Relaxed surfaces of BaIrO2 (Cmcm)

Miller indices refer to the conventional cell with roughly a = 5.7 Å, b = 9.6 Å, c = 5.2 Å. A slab's termination, or an adsorbate's site, needn't be the most stable one. Unless it was free, the lattice is the bulk crystal's, which may come from another functional.

A (110) slab with H added as an adsorbate (4 Ba, 1 H, 4 Ir and 8 O atoms), relaxed in RPBE with the first 9 atoms held:
17
Lattice="5.2859 0 0 0 5.592 0 0 0 24.1872" pbc="T T F"
O 3.964 5.511 6.795
Ba 3.964 2.631 6.905
O 1.321 1.44 7.666
Ir 0 0.019 8.348
Ir 2.643 0.019 8.348
O 3.964 4.172 9.035
O 1.321 0.064 9.934
Ba 1.321 2.831 10.081
Ba 3.964 5.35 11.606
O 3.962 2.491 11.748
O 1.319 4.043 12.683
Ir 0.007 2.573 13.366
Ir 2.632 2.574 13.366
O 3.962 1.099 14.01
H 3.961 3.577 14.071
Ba 1.32 5.532 14.821
O 1.319 2.697 14.941

A (110) slab with H added as an adsorbate (4 Ba, 1 H, 4 Ir and 8 O atoms), relaxed in RPBE with the first 9 atoms held:
17
Lattice="5.2859 0 0 0 5.592 0 0 0 24.1872" pbc="T T F"
O 3.964 5.511 6.795
Ba 3.964 2.631 6.905
O 1.321 1.44 7.666
Ir 0 0.019 8.348
Ir 2.643 0.019 8.348
O 3.964 4.172 9.035
O 1.321 0.064 9.934
Ba 1.321 2.831 10.081
Ba 3.964 5.35 11.606
O 3.964 2.538 11.885
O 1.321 3.921 12.649
Ir 0.002 2.625 13.503
Ir 2.64 2.625 13.503
O 3.964 1.216 14.546
Ba 1.32 5.401 14.862
O 1.321 2.713 15.117
H 3.964 1.651 15.42

A (110) slab (4 Ba, 4 Ir and 8 O atoms), relaxed in RPBE with the first 9 atoms held:
16
Lattice="5.2859 0 0 0 5.592 0 0 0 24.1872" pbc="T T F"
O 3.964 5.511 6.795
Ba 3.964 2.631 6.905
O 1.321 1.44 7.666
Ir 0 0.019 8.348
Ir 2.643 0.019 8.348
O 3.964 4.172 9.035
O 1.321 0.064 9.934
Ba 1.321 2.831 10.081
Ba 3.964 5.35 11.606
O 3.959 2.511 11.783
O 1.315 4.017 12.674
Ir 2.637 2.582 13.364
Ir 5.28 2.582 13.364
O 3.958 1.158 14.034
Ba 1.32 5.568 14.798
O 1.316 2.689 14.913

A (110) slab with OH added as an adsorbate (4 Ba, 1 H, 4 Ir and 9 O atoms), relaxed in RPBE with the first 9 atoms held:
18
Lattice="5.2859 0 0 0 5.592 0 0 0 24.1872" pbc="T T F"
O 3.964 5.511 6.795
Ba 3.964 2.631 6.905
O 1.321 1.44 7.666
Ir 0 0.019 8.348
Ir 2.643 0.019 8.348
O 3.964 4.172 9.035
O 1.321 0.064 9.934
Ba 1.321 2.831 10.081
Ba 3.964 5.35 11.606
O 3.539 2.601 11.72
O 0.883 3.993 12.726
Ir 2.214 2.55 13.275
Ir 4.863 2.552 13.301
O 3.521 1.183 13.823
O 0.909 2.49 14.785
Ba 1.225 5.287 15.481
O 3.685 4.999 16.411
H 3.736 4.263 17.044

A (110) slab (4 Ba, 4 Ir and 8 O atoms), relaxed in RPBE with the first 9 atoms held:
16
Lattice="5.2859 0 0 0 5.592 0 0 0 24.1872" pbc="T T F"
O 3.964 5.511 6.795
Ba 3.964 2.631 6.905
O 1.321 1.44 7.666
Ir 0 0.019 8.348
Ir 2.643 0.019 8.348
O 3.964 4.172 9.035
O 1.321 0.064 9.934
Ba 1.321 2.831 10.081
Ba 3.964 5.35 11.606
O 3.571 2.521 11.797
O 0.901 4.01 12.699
Ir 2.25 2.589 13.366
Ir 4.893 2.562 13.391
O 3.551 1.146 14.031
Ba 1.197 5.545 14.817
O 0.933 2.667 14.927

A (110) slab (4 Ba, 4 Ir and 8 O atoms), relaxed in RPBE with the first 6 atoms held:
16
Lattice="5.2859 0 0 0 5.592 0 0 0 24.1872" pbc="T T F"
O 3.964 4.172 10.285
O 1.321 0.064 11.184
Ba 1.321 2.831 11.331
Ba 3.964 5.35 12.856
O 3.964 2.526 13.003
O 1.321 4.009 13.902
O 3.964 5.511 8.045
Ba 3.964 2.631 8.155
O 1.321 1.44 8.916
Ir 0 0.019 9.598
Ir 2.643 0.019 9.598
Ir 0 2.57 14.59
Ir 2.643 2.57 14.59
O 3.964 1.15 15.271
Ba 1.321 5.551 16.032
O 1.321 2.67 16.142

A (110) slab (4 Ba, 4 Ir and 8 O atoms), relaxed in RPBE with the first 8 atoms held:
16
Lattice="5.2859 0 0 0 5.592 0 0 0 24.1872" pbc="T T F"
O 3.964 5.511 6.795
Ba 3.964 2.631 6.905
O 1.321 1.44 7.666
Ir 0 0.019 8.348
Ir 2.643 0.019 8.348
O 3.964 4.172 9.035
O 1.321 0.064 9.934
Ba 1.321 2.831 10.081
Ba 3.964 5.401 11.493
O 3.964 2.556 11.739
O 1.321 4.038 12.638
Ir 0 2.601 13.317
Ir 2.643 2.601 13.317
O 3.964 1.183 13.987
Ba 1.321 5.58 14.747
O 1.321 2.703 14.866

A (110) slab (8 Ba, 8 Ir and 16 O atoms), relaxed in RPBE with the first 16 atoms held:
32
Lattice="5.2859 5.592 0 -5.2859 5.592 0 0 0 24.1872" pbc="T T F"
O -1.321 5.511 6.795
O 3.964 5.511 6.795
Ba -1.321 2.631 6.905
Ba -1.321 8.223 6.905
O 1.321 1.44 7.666
O 1.321 7.032 7.666
Ir 0 0.019 8.348
Ir -2.643 5.611 8.348
Ir 0 5.611 8.348
Ir 2.643 5.611 8.348
O -1.321 4.172 9.035
O -1.321 9.764 9.035
O -3.964 5.656 9.934
O 1.321 5.656 9.934
Ba 1.321 2.831 10.081
Ba 1.321 8.423 10.081
Ba -1.227 5.41 11.502
Ba 4.06 5.409 11.499
O -0.867 2.56 11.769
O -0.867 8.151 11.768
O -3.481 4.031 12.667
O 1.808 4.028 12.667
Ir 0.456 2.611 13.339
Ir 0.457 8.202 13.336
Ir -2.187 2.59 13.357
Ir -2.186 8.179 13.358
O -0.849 1.174 13.996
O -0.842 6.762 13.994
Ba -3.751 5.572 14.773
Ba 1.542 5.572 14.77
O 1.775 2.687 14.896
O 1.774 8.281 14.892

A (110) slab with O2H added as an adsorbate (8 Ba, 1 H, 8 Ir and 18 O atoms), relaxed in RPBE with the first 16 atoms held:
35
Lattice="5.2859 5.592 0 -5.2859 5.592 0 0 0 24.1872" pbc="T T F"
O -1.321 5.511 6.795
O 3.964 5.511 6.795
Ba -1.321 2.631 6.905
Ba -1.321 8.223 6.905
O 1.321 1.44 7.666
O 1.321 7.032 7.666
Ir 0 0.019 8.348
Ir -2.643 5.611 8.348
Ir 0 5.611 8.348
Ir 2.643 5.611 8.348
O -1.321 4.172 9.035
O -1.321 9.764 9.035
O -3.964 5.656 9.934
O 1.321 5.656 9.934
Ba 1.321 2.831 10.081
Ba 1.321 8.423 10.081
Ba 3.867 5.403 11.528
Ba -1.435 5.384 11.61
O -1.796 2.612 11.737
O -1.786 8.164 11.753
O 0.871 4.027 12.706
O 0.814 9.634 12.728
Ir -0.455 2.613 13.301
Ir 2.181 2.562 13.313
Ir -0.47 8.167 13.335
Ir 2.167 8.215 13.305
O -1.793 6.778 13.92
O 3.489 6.788 13.893
O 0.858 2.593 14.824
O 0.859 8.177 14.832
Ba 1.386 5.38 15.132
Ba -4.615 5.397 15.157
H 3.639 6.936 15.761
O 3.668 5.052 16.284
O 3.674 6.509 16.659

A (110) slab with O2H added as an adsorbate (8 Ba, 1 H, 8 Ir and 18 O atoms), relaxed in RPBE with the first 16 atoms held:
35
Lattice="5.2859 5.592 0 -5.2859 5.592 0 0 0 24.1872" pbc="T T F"
O -1.321 5.511 6.795
O 3.964 5.511 6.795
Ba -1.321 2.631 6.905
Ba -1.321 8.223 6.905
O 1.321 1.44 7.666
O 1.321 7.032 7.666
Ir 0 0.019 8.348
Ir -2.643 5.611 8.348
Ir 0 5.611 8.348
Ir 2.643 5.611 8.348
O -1.321 4.172 9.035
O -1.321 9.764 9.035
O -3.964 5.656 9.934
O 1.321 5.656 9.934
Ba 1.321 2.831 10.081
Ba 1.321 8.423 10.081
Ba -1.216 5.401 11.514
Ba 4.044 5.393 11.627
O -0.806 8.211 11.737
O -0.834 2.58 11.78
O -3.431 4.03 12.75
O 1.823 4.024 12.704
Ir 0.504 2.58 13.324
Ir -2.149 8.193 13.299
Ir 0.507 8.188 13.312
Ir -2.137 2.579 13.377
O -0.822 6.766 13.857
O -0.793 1.192 13.955
O 1.84 2.61 14.83
O 1.799 8.154 14.858
Ba -3.408 5.477 15.062
Ba 1.059 5.379 15.221
H -1.021 3.185 16.217
O -1.204 5.11 16.382
O -0.658 3.812 16.878

A (110) slab with CO added as an adsorbate (8 Ba, 1 C, 8 Ir and 17 O atoms), relaxed in RPBE with the first 16 atoms held:
34
Lattice="5.2859 5.592 0 -5.2859 5.592 0 0 0 24.1872" pbc="T T F"
O -1.321 5.511 6.795
O 3.964 5.511 6.795
Ba -1.321 2.631 6.905
Ba -1.321 8.223 6.905
O 1.321 1.44 7.666
O 1.321 7.032 7.666
Ir 0 0.019 8.348
Ir -2.643 5.611 8.348
Ir 0 5.611 8.348
Ir 2.643 5.611 8.348
O -1.321 4.172 9.035
O -1.321 9.764 9.035
O -3.964 5.656 9.934
O 1.321 5.656 9.934
Ba 1.321 2.831 10.081
Ba 1.321 8.423 10.081
Ba -1.473 5.405 11.486
Ba 3.872 5.403 11.535
O -1.834 8.171 11.749
O -1.848 2.56 11.847
O 0.714 4.027 12.742
O 0.86 9.63 12.784
Ir 2.077 2.496 13.274
Ir -0.459 8.077 13.302
Ir -0.53 2.62 13.536
Ir 2.149 8.227 13.548
O -1.855 6.721 13.905
O 3.437 6.549 14.078
C -1.821 3.469 14.761
Ba 1.034 5.461 14.917
O 0.915 2.616 14.979
Ba -4.297 5.523 14.956
O 0.706 8.175 14.99
O -1.803 4.088 15.814

A (110) slab (6 Ba, 6 Ir and 12 O atoms, net moment 1.4 μB), relaxed in r2SCAN with the first 8 atoms held:
24
Lattice="5.1655 0 0 0 5.4984 0 0 0 28.9177" pbc="T T F"
Ba 3.874 5.257 12.768
O 3.874 2.489 12.895
O 1.291 3.971 13.792
Ir 0 2.556 14.459
Ir 2.583 2.556 14.459
O 3.874 1.14 15.126
O 1.291 2.623 16.022
Ba 1.291 5.352 16.149
O 3.874 5.378 8.037
Ba 3.874 2.571 8.142
O 1.291 1.412 8.903
Ir 0.002 5.488 9.577
Ir 2.581 5.488 9.577
O 3.874 4.06 10.262
O 1.291 0.058 11.153
Ba 1.291 2.776 11.338
Ba 3.874 2.336 17.58
O 3.874 5.054 17.765
O 1.291 1.052 18.656
Ir 2.585 5.122 19.341
Ir 5.163 5.122 19.341
O 3.874 3.7 20.015
Ba 1.291 2.54 20.775
O 1.291 5.231 20.88

A (010) slab (6 Ba, 6 Ir and 12 O atoms, net moment 0.6 μB), relaxed in r2SCAN with the first 8 atoms held:
24
Lattice="5.1655 0 0 0 5.6886 0 0 0 28.0862" pbc="T T F"
Ba 1.291 2.844 12.606
O 3.874 1.303 13.177
O 3.874 4.385 13.177
Ir 0 0 14.043
Ir 2.583 0 14.043
O 1.291 1.303 14.909
O 1.291 4.385 14.909
Ba 3.874 2.844 15.481
Ba 1.291 0 8.095
O 3.874 1.531 8.5
O 3.874 4.157 8.5
Ir 2.587 2.844 9.314
Ir 5.161 2.844 9.314
O 1.291 1.515 10.189
O 1.291 4.173 10.189
Ba 3.874 0 10.822
Ba 1.291 0 17.264
O 3.874 1.515 17.897
O 3.874 4.173 17.897
Ir 0.004 2.844 18.772
Ir 2.578 2.844 18.772
O 1.291 1.531 19.586
O 1.291 4.157 19.586
Ba 3.874 0 19.991

A (221) slab (20 Ba, 20 Ir and 40 O atoms, net moment 6.7 μB), relaxed in r2SCAN with the first 30 atoms held:
80
Lattice="10.9968 0 0 2.5557 11.4206 0 0 0 26.916" pbc="T T F"
O 2.489 2.577 12.12
O 7.987 2.577 12.12
Ba 5.257 2.523 12.235
Ba 10.756 2.523 12.235
O 6.639 8.201 12.304
O 12.137 8.201 12.304
O 3.971 5.295 12.41
O 9.47 5.295 12.41
Ir 2.556 6.748 12.357
Ir 8.054 6.748 12.357
Ba 5.352 10.973 12.479
Ba 10.851 10.973 12.479
O 2.623 10.919 12.594
O 8.121 10.919 12.594
Ir 2.556 9.084 13.458
Ir 8.054 9.084 13.458
O 2.489 7.25 14.322
O 7.987 7.25 14.322
Ba 5.257 7.195 14.437
Ba 10.756 7.195 14.437
O 4.083 1.453 14.506
O 9.581 1.453 14.506
Ir 0 0 14.559
Ir 5.498 0 14.559
O 3.971 9.968 14.612
O 9.47 9.968 14.612
Ba 2.797 4.225 14.681
Ba 8.295 4.225 14.681
O 5.565 4.171 14.796
O 11.064 4.171 14.796
O 11.021 7.079 7.668
O 9.349 10.299 8.116
Ba 5.583 1.371 8.233
O 8.319 1.582 8.193
O 2.762 1.272 8.285
Ba 11.083 1.728 8.296
Ir 10.574 8.666 8.291
Ir 10.835 11.189 9.046
Ir 5.32 10.87 9.245
O 4.976 9.071 9.354
O 1.178 3.433 10.035
Ir 8.13 2.11 10.132
O 6.647 3.496 10.072
Ba 10.88 5.983 10.147
Ba 2.334 9.179 10.133
Ba 7.957 9.167 10.14
O 10.598 9.518 10.107
O 4.087 0.614 10.242
O 9.65 0.743 10.205
Ir 2.61 1.971 10.159
Ba 5.37 6.225 10.365
O 2.634 6.271 10.395
O 8.092 6.281 10.396
Ir 2.578 4.382 11.195
Ir 8.017 4.425 11.25
Ir 11.034 2.323 15.666
Ir 5.476 2.366 15.721
O 5.42 0.477 16.52
O 10.959 0.467 16.519
Ba 2.684 0.523 16.551
O 9.401 6.005 16.71
O 3.967 6.134 16.674
Ba 8.171 0.765 16.769
O 1.407 3.252 16.844
Ir 10.921 4.638 16.784
Ir 5.444 4.777 16.757
O 11.009 8.651 16.809
Ba 2.653 9.001 16.776
Ba 8.276 8.989 16.783
O 6.876 3.315 16.881
O 5.634 9.098 17.562
Ir 5.289 7.298 17.671
Ir 10.771 6.979 17.87
Ba 7.968 5.02 18.62
O 5.292 5.476 18.631
Ir 11.033 9.502 18.625
O 10.732 5.166 18.723
Ba 2.471 5.377 18.683
O 12.258 7.87 18.8
O 10.585 11.089 19.248
